Relaxed surfaces of AsScO3 (P6322)

Miller indices refer to the conventional cell with roughly a = 5.2 Å, c = 12.5 Å. A slab's termination, or an adsorbate's site, needn't be the most stable one. Unless it was free, the lattice is the bulk crystal's, which may come from another functional.

A (0001) slab (4 As, 12 O and 4 Sc atoms), relaxed in r2SCAN+rVV10:
20
Lattice="5.1487 0 0 -2.5743 4.4589 0 0 0 25.0777" pbc="T T F"
As 2.574 1.486 7.437
O 1.771 0.093 8.255
O 4.183 1.487 8.255
O 1.769 2.879 8.255
Sc 0 0 9.378
Sc 0 2.973 9.382
O 3.381 0.095 10.504
O 0.966 1.484 10.504
O 3.376 2.881 10.504
As 2.574 1.486 11.323
As 0 2.973 13.755
O 0.802 1.578 14.574
O -1.609 2.975 14.574
O 0.806 4.364 14.574
Sc 0 0 15.699
Sc 2.574 1.486 15.696
O -0.805 1.58 16.823
O 1.609 2.972 16.823
O -0.804 4.366 16.823
As 0 2.973 17.641
